Relaxed surfaces of CuNi2S4 (Fd-3m)

Miller indices refer to the conventional cell with roughly a = 9.4 Å. A slab's termination, or an adsorbate's site, needn't be the most stable one. Unless it was free, the lattice is the bulk crystal's, which may come from another functional.

A (100) slab (12 Cu, 24 Ni and 48 S atoms, net moment 12.4 μB), relaxed in r2SCAN with the first 30 atoms held:
84
Lattice="6.7491 0 0 0 13.4983 0 0 0 28.4571" pbc="T T F"
Cu 3.375 5.062 11.842
Cu 3.375 11.811 11.842
S 1.54 1.687 12.931
S 5.209 1.687 12.931
S 1.54 8.436 12.931
S 5.209 8.436 12.931
Ni 0 0 13.035
Ni 0 3.375 13.035
Ni 0 6.749 13.035
Ni 0 10.124 13.035
S 1.54 5.062 13.14
S 5.209 5.062 13.14
S 1.54 11.811 13.14
S 5.209 11.811 13.14
Cu 3.375 1.687 14.229
Cu 3.375 8.436 14.229
S 0 3.522 15.317
S 0 6.602 15.317
S 0 10.271 15.317
S 0 13.351 15.317
Ni 1.687 5.062 15.422
Ni 5.062 5.062 15.422
Ni 1.687 11.811 15.422
Ni 5.062 11.811 15.422
S 3.375 3.522 15.526
S 3.375 6.602 15.526
S 3.375 10.271 15.526
S 3.375 13.351 15.526
Cu 0 1.687 16.615
Cu 0 8.436 16.615
Cu 0 1.677 7.67
S 1.911 5.099 8.115
S 4.838 5.099 8.115
S 1.913 11.773 8.112
S 4.836 11.773 8.112
S 1.971 1.686 8.301
S 4.778 1.686 8.301
Ni 3.375 3.468 8.378
Ni 3.375 6.755 8.426
S 1.902 8.435 8.38
S 4.847 8.435 8.38
Ni 3.375 10.116 8.423
Ni 3.375 13.404 8.379
Cu 0 5.055 9.349
Cu 0 11.818 9.344
S 3.375 0.154 10.631
S 3.375 3.225 10.627
S 3.375 6.917 10.644
S 3.375 9.955 10.647
S 0 0.148 10.716
Ni 1.699 1.687 10.655
Ni 5.05 1.687 10.655
S 0 3.221 10.724
S 0 6.901 10.727
Ni 1.699 8.437 10.665
Ni 5.05 8.437 10.665
S 0 9.977 10.719
S 1.844 5.06 17.729
S 4.905 5.06 17.729
Ni 3.375 0.028 17.799
Ni 3.375 3.356 17.803
Ni 3.375 6.766 17.8
Ni 3.375 10.094 17.799
S 1.82 11.812 17.832
S 4.929 11.812 17.832
S 1.849 1.677 17.871
S 4.9 1.677 17.871
S 1.849 8.445 17.87
S 4.9 8.445 17.87
Cu 0 5.062 19.08
Cu 0 11.813 19.227
Cu 3.375 11.811 19.786
Ni 1.667 1.714 20.083
Ni 5.082 1.714 20.083
S 3.375 3.191 20.072
S 3.375 6.934 20.069
Ni 1.667 8.411 20.082
Ni 5.082 8.411 20.082
S 0 3.162 20.289
S 0 6.963 20.289
S 0 0.266 20.392
S 0 9.86 20.388
S 3.375 0.344 20.59
S 3.375 9.781 20.592

A (100) slab (6 Cu, 12 Ni and 24 S atoms, net moment 6.1 μB), relaxed in r2SCAN with the first 14 atoms held:
42
Lattice="6.7491 0 0 0 6.7491 0 0 0 27.3683" pbc="T T F"
Cu 1.687 3.375 11.842
S 5.062 1.54 12.931
S 5.062 5.209 12.931
Ni 0 0 13.035
Ni 3.375 0 13.035
S 1.687 1.54 13.14
S 1.687 5.209 13.14
Cu 5.062 3.375 14.229
S 0.148 0 15.317
S 3.227 0 15.317
Ni 1.687 1.687 15.422
Ni 1.687 5.062 15.422
S 0.148 3.375 15.526
S 3.227 3.375 15.526
Cu 5.062 0 7.665
S 1.687 1.897 8.07
S 1.687 4.852 8.07
S 5.062 1.968 8.305
S 5.062 4.781 8.305
Ni 0.071 3.375 8.361
Ni 3.303 3.375 8.361
Cu 1.687 0 9.337
S 3.528 3.375 10.629
S 6.596 3.375 10.629
S 3.525 0 10.708
S 6.599 0 10.708
Ni 5.062 1.701 10.655
Ni 5.062 5.049 10.655
Cu 5.062 0 16.563
S 1.687 1.84 17.737
S 1.687 4.909 17.737
S 5.062 1.849 17.798
Ni 3.391 3.375 17.789
Ni 6.733 3.375 17.789
S 5.062 4.9 17.798
Cu 1.687 0 19.105
Ni 5.062 1.67 20.007
Ni 5.062 5.079 20.007
S 3.601 3.375 20.07
S 6.522 3.375 20.07
S 3.612 0 20.294
S 6.511 0 20.294

A (310) slab (14 Cu, 28 Ni and 56 S atoms, net moment 13.7 μB), relaxed in r2SCAN:
98
Lattice="9.5447 0 0 0 15.0915 0 0 0 24.836" pbc="T T F"
S 6.968 11.019 6.7
S 7.262 3.459 6.752
S 5.582 4.569 7.045
S 9.326 12.7 7.701
Ni 8.737 10.658 7.759
Ni 7.443 5.355 7.885
Ni 7.09 12.889 7.983
S 0.077 5.462 8.079
S 4.853 12.954 8.09
Cu 6.471 9.459 8.177
Cu 7.759 1.962 8.32
S 2.506 0.163 8.537
S 2.283 7.827 8.454
S 7.356 7.479 8.684
S 6.961 15.032 8.722
Ni 0.088 7.578 8.769
Ni 4.705 15.061 8.804
S 4.577 2.149 9.154
S 0.239 9.74 9.335
Cu 1.149 13.583 9.296
Ni 2.381 2.178 9.464
S 0.087 2.365 9.484
Ni 2.45 9.8 9.482
S 4.725 9.91 9.536
Cu 3.221 6.299 9.719
S 7.297 4.655 10.093
S 2.298 4.355 10.18
Ni 0.032 4.543 10.172
S 2.51 11.952 10.19
Ni 4.789 12.097 10.208
S 7.047 12.219 10.177
Cu 5.92 2.958 10.792
S 9.468 6.686 10.863
Ni 7.193 6.793 10.894
S 4.89 14.238 10.874
Ni 7.146 14.344 10.93
S 4.884 6.87 11.026
Cu 8.37 10.546 10.97
S 9.42 14.405 11.013
S 7.268 1.377 11.714
Ni 9.542 1.503 11.652
S 2.25 1.626 11.653
S 7.064 8.919 11.748
Ni 4.8 9.069 11.684
S 2.556 9.206 11.679
S 0.129 3.688 12.269
S 4.679 11.271 12.328
Cu 3.547 0 12.418
Ni 2.405 3.753 12.407
Cu 1.264 7.546 12.418
Ni 2.405 11.339 12.429
S 4.679 3.82 12.508
S 0.129 11.403 12.567
S 7.064 6.172 13.088
S 7.268 13.714 13.122
S 2.556 5.886 13.157
Ni 4.8 6.023 13.152
S 2.25 13.466 13.183
Ni 9.542 13.589 13.184
S 9.42 0.686 13.823
S 4.884 8.221 13.81
Ni 7.146 0.747 13.906
Cu 8.37 4.545 13.866
Ni 7.193 8.298 13.942
S 4.89 0.853 13.962
S 9.468 8.405 13.973
Cu 5.92 12.134 14.044
Ni 4.789 2.994 14.628
S 2.51 3.14 14.646
S 7.047 2.872 14.659
S 7.297 10.437 14.743
Ni 0.032 10.549 14.664
S 2.298 10.737 14.656
Cu 3.221 8.792 15.117
S 4.725 5.182 15.3
Ni 2.45 5.291 15.354
S 0.087 12.726 15.352
Ni 2.381 12.914 15.372
Cu 1.149 1.509 15.54
S 0.239 5.351 15.501
S 4.577 12.943 15.683
Ni 4.705 0.031 16.032
S 6.961 0.059 16.114
Ni 0.088 7.514 16.067
S 7.356 7.612 16.152
S 2.506 14.929 16.299
S 2.283 7.265 16.382
Cu 7.759 13.13 16.516
S 4.853 2.138 16.746
Cu 6.471 5.632 16.659
S 0.077 9.63 16.757
Ni 7.09 2.202 16.853
Ni 7.443 9.737 16.951
S 9.326 2.392 17.135
Ni 8.737 4.433 17.077
S 5.582 10.522 17.791
S 6.968 4.072 18.136
S 7.262 11.633 18.084

A (311) slab (8 Cu, 16 Ni and 32 S atoms, net moment 6.1 μB), relaxed in r2SCAN with the first 22 atoms held:
56
Lattice="6.7491 0 0 -3.3746 11.1922 0 0 0 25.6514" pbc="T T F"
Ni 1.687 2.544 10.762
Ni 0 8.14 10.762
Ni 3.375 8.14 10.762
Cu 5.062 0.509 11.121
S -1.687 9.577 11.324
S 1.687 9.488 11.513
S 0.148 4.025 11.575
S 3.227 4.025 11.575
Ni 1.687 5.596 12.201
S 0.148 7.167 12.826
S 3.227 7.167 12.826
S 1.687 1.704 12.889
S 5.062 1.615 13.077
Cu -1.687 10.683 13.28
Ni 0 3.052 13.64
Ni 3.375 3.052 13.64
Ni 1.687 8.649 13.64
Cu -1.687 6.614 13.999
S 1.687 4.49 14.202
S 5.062 4.401 14.39
S 0.148 10.13 14.453
S 3.227 10.13 14.453
S 5.054 0.902 7.025
S 3.552 6.471 6.995
S 1.681 0.67 7.362
Ni -0.024 2.043 7.974
Ni 3.383 2.034 7.977
Ni -1.866 7.717 8.025
Cu 1.617 10.145 7.991
S 5.056 3.464 8.32
Cu 2.28 5.513 8.411
S 1.706 3.402 8.613
S -0.196 9.111 8.665
S 3.459 9.228 8.739
Ni -1.706 10.726 9.356
S 3.214 1.049 10.009
S 0.153 1.078 10.007
S -1.669 6.755 10.027
S 1.716 6.685 10.197
Cu 5.062 4.501 10.329
Ni 5.063 0.474 15.08
S -0.153 2.027 15.718
S 3.547 2.061 15.723
S 1.669 7.757 15.776
S -1.787 7.751 15.96
Cu 1.77 5.445 16.289
Cu 1.712 1.077 16.403
Ni 5.118 3.567 16.49
Ni -0.063 9.098 16.489
Ni 3.32 9.154 16.452
S 1.646 10.512 17.058
S 3.688 4.983 17.434
S -1.773 10.326 17.381
S -0.07 4.78 17.477
Ni -1.433 6.438 17.641
S -0.1 7.895 18.362

A (110) slab (8 Cu, 16 Ni and 32 S atoms, net moment 7.7 μB), relaxed in r2SCAN with the first 28 atoms held:
56
Lattice="6.7491 0 0 0 9.5447 0 0 0 26.0985" pbc="T T F"
S 5.062 0.104 10.445
S 1.687 9.44 10.445
Ni 5.062 2.386 10.592
Ni 1.687 7.159 10.592
S 5.062 4.668 10.74
S 1.687 4.877 10.74
Cu 1.687 1.193 12.279
S 3.522 2.49 12.279
S 6.602 2.49 12.279
Ni 0 4.772 12.279
Ni 3.375 4.772 12.279
S 0.148 7.054 12.279
S 3.227 7.054 12.279
Cu 5.062 8.352 12.279
S 5.062 4.668 13.819
S 1.687 4.877 13.819
Ni 5.062 2.386 13.967
Ni 1.687 7.159 13.967
S 5.062 0.104 14.114
S 1.687 9.44 14.114
Ni 0 0 15.654
Ni 3.375 0 15.654
S 3.522 2.282 15.654
S 6.602 2.282 15.654
Cu 1.687 3.579 15.654
Cu 5.062 5.965 15.654
S 0.148 7.263 15.654
S 3.227 7.263 15.654
S 5.698 4.649 7.054
S 1.051 4.896 7.054
S 5.09 0.232 7.372
S 1.66 9.312 7.372
Ni 5.267 2.465 7.476
Ni 1.482 7.08 7.476
Ni 0 0 8.943
Ni 3.375 0 8.882
S 3.518 2.332 8.88
Cu 1.753 3.676 8.86
Cu 4.996 5.869 8.86
S 3.231 7.213 8.88
S 0.008 2.233 9.051
S 6.741 7.312 9.051
S 5.062 0.135 17.183
S 1.688 9.41 17.183
Ni 5.061 2.431 17.377
Ni 1.688 7.114 17.377
S 5.061 4.657 17.473
S 1.688 4.888 17.473
Cu 1.688 1.619 18.462
Cu 5.061 7.926 18.462
Ni 0 4.772 18.741
Ni 3.375 4.772 18.743
S 6.607 2.638 19.048
S 0.142 6.907 19.048
S 3.516 2.638 19.05
S 3.233 6.907 19.05

A (311) slab (16 Cu, 32 Ni and 64 S atoms, net moment 19.4 μB), relaxed in r2SCAN:
112
Lattice="11.6899 0 0 3.8966 12.9236 0 0 0 25.6514" pbc="T T F"
S 6.353 0.096 7.233
S 10.168 11.003 7.387
S 8.193 4.742 7.543
S 3.302 7.853 7.607
S 1.323 1.377 7.679
S 9.029 7.768 7.658
S 2.099 4.65 7.984
S 4.066 11.154 7.982
Ni 9.901 5.865 8.497
Cu 11.094 1.907 8.581
Ni 2.911 2.636 8.612
Ni 3.858 5.905 8.595
Cu 13.121 8.363 8.578
Ni 4.862 9.157 8.595
Ni 11.712 12.087 8.555
Ni 5.855 12.38 8.62
Ni 7.628 6.494 8.694
Cu 8.836 9.694 8.814
S 3.791 0.637 8.982
Cu 6.91 3.799 9.019
S 5.629 7.148 9.107
S 9.611 0.42 9.236
S 4.712 3.906 9.215
S 6.696 10.362 9.214
S 10.778 3.972 9.284
S 11.679 6.892 9.302
S 12.773 10.363 9.38
Ni 12.705 4.975 9.979
Ni 14.659 11.466 9.973
S 8.829 6.154 10.646
S 2.032 3.076 10.654
S 2.897 6.022 10.674
S 4.004 9.575 10.672
S 4.871 12.493 10.651
S 10.851 12.545 10.658
S 7.84 2.912 10.807
S 9.837 9.414 10.813
Cu 4.817 0.302 10.958
Cu 6.704 6.799 11.094
Ni 8.733 0.853 11.342
Ni 9.708 4.105 11.332
Ni 10.709 7.363 11.335
Ni 3.901 4.116 11.393
Ni 5.871 10.598 11.412
Ni 11.698 10.574 11.411
Cu 0.939 1.489 11.794
Cu 2.928 7.961 11.813
S 11.555 5.314 11.907
S 13.556 11.777 11.933
S 10.507 2.091 12.093
S 12.492 8.58 12.145
S 4.87 2.205 12.173
S 5.743 5.146 12.243
S 6.825 8.708 12.235
S 7.717 11.645 12.216
Ni 6.805 3.21 12.825
Ni 8.781 9.714 12.826
S 7.869 1.279 13.435
S 8.762 4.216 13.416
S 9.843 7.778 13.408
S 3.094 4.344 13.507
S 10.717 10.719 13.478
S 5.079 10.833 13.558
S 2.031 1.146 13.719
S 4.031 7.609 13.745
Cu 12.658 4.962 13.838
Cu 14.648 11.434 13.857
Ni 3.889 2.35 14.24
Ni 9.716 2.325 14.239
Ni 4.877 5.561 14.316
Ni 5.878 8.819 14.319
Ni 11.686 8.807 14.258
Ni 6.853 12.071 14.31
Cu 8.882 6.125 14.557
Cu 10.77 12.622 14.694
S 5.749 3.51 14.839
S 7.747 10.012 14.844
S 4.735 0.379 14.994
S 10.715 0.431 15
S 11.582 3.348 14.979
S 6.758 6.769 15.005
S 12.69 6.902 14.977
S 13.555 9.847 14.997
Ni 0.928 1.457 15.678
Ni 2.882 7.948 15.672
S 2.813 2.561 16.272
S 3.908 6.031 16.349
S 8.891 2.562 16.437
S 4.808 8.951 16.367
S 10.875 9.017 16.437
S 5.976 12.504 16.416
S 9.957 5.776 16.544
Cu 8.676 9.125 16.632
S 11.795 12.286 16.67
Cu 6.75 3.229 16.838
Ni 9.732 0.544 17.031
Ni 7.958 6.43 16.957
Ni 12.675 10.288 17.04
Ni 3.874 0.837 17.097
Ni 10.724 3.767 17.057
Cu 2.466 4.56 17.073
Ni 11.729 7.018 17.056
Cu 4.493 11.017 17.071
Ni 5.685 7.058 17.154
S 11.521 1.77 17.669
S 13.488 8.273 17.668
S 12.284 5.07 18.044
S 6.558 5.156 17.994
S 14.263 11.547 17.972
S 7.393 8.182 18.108
S 5.419 1.921 18.264
S 9.234 12.828 18.418
